Relaxed point defects in Dy2O3 (C2/m)

Each is one defect in a periodic cell, named by the atoms that it adds and removes. Nearby atoms may have rearranged, and its site needn't be the most stable one. Unless it was free, the lattice is the bulk crystal's, which may come from another functional.

One interstitial Br atom (BrDy30O45, net moment 1 μB), relaxed in r2SCAN with the lattice free:
76
Lattice="1.7316 0.0929 -8.531 -7.0108 8.8389 0.075 -3.4191 17.5283 16.877" pbc="T T T"
Dy -2.704 5.346 -7.141
O -4.86 8.951 -6.129
O -1.022 5.197 -5.709
O -3.112 6.992 -5.198
Dy -0.81 3.56 -4.294
Dy -4.137 8.835 -4.036
O -6.215 8.83 -3.109
O -6.026 12.511 -2.903
O -1.469 5.324 -2.742
O -4.074 10.611 -2.633
O -4.149 7.104 -2.543
Dy -6.182 10.623 -1.73
Dy -6.371 14.19 -1.532
Dy -2.257 10.586 -1.366
Dy -2.354 7.109 -1.285
Dy -2.556 3.588 -1.235
O -0.168 7.128 -0.282
O -4.546 14.14 -0.289
O -0.281 3.684 -0.233
O -2.663 8.873 0.007
O -2.609 5.428 0.086
O -5.265 10.634 0.339
O -5.275 7.066 0.458
Dy -0.447 1.765 1.11
Dy -4.424 12.459 1.225
Dy -0.841 8.806 1.472
Dy -4.491 8.881 1.51
Dy -0.866 5.129 1.558
O -5.71 17.664 2.289
O -5.672 13.976 2.367
O -0.766 6.973 2.729
O -0.761 10.713 2.658
O -2.798 12.57 2.749
O -0.729 3.199 2.811
O -2.71 8.793 2.799
O -4.778 10.677 3.215
O -3.788 15.815 3.292
Dy -2.62 6.971 4.048
Dy -2.6 10.656 3.966
Dy -5.958 15.783 4.09
Dy -6.026 19.426 4.103
Dy -5.961 12.228 4.328
Dy -2.8 14.14 4.261
O -5.102 14.036 5.215
O -5.236 17.633 5.278
O -7.755 15.767 5.55
O -7.829 19.258 5.478
O -7.938 22.921 5.515
O -3.247 8.693 5.768
O -3.091 12.16 5.784
O -3.067 15.824 6.025
Dy -8.027 17.547 6.816
Dy -7.915 21.114 6.761
Dy -4.16 14.018 7.276
Dy -4.247 17.539 7.377
O -2.042 17.661 7.901
O -1.713 10.439 8.241
O -6.312 17.502 8.179
O -1.988 13.928 8.256
O -6.334 21.203 8.281
O -4.251 19.486 8.415
O -4.284 12.157 8.549
O -4.205 15.726 8.703
Dy -6.44 19.331 9.441
Dy -2.157 15.871 9.647
Dy -6.259 15.824 9.691
Dy -2.605 12.495 10.032
Br -4.106 17.897 10.645
O -7.435 21.42 11.009
O -2.48 14.418 11.255
O -5.818 19.903 11.513
Dy -7.798 22.937 12.815
Dy -4.802 17.431 13.136
O -7.494 21.079 14.002
O -4.736 19.478 14.208
Dy -9.63 24.65 15.297
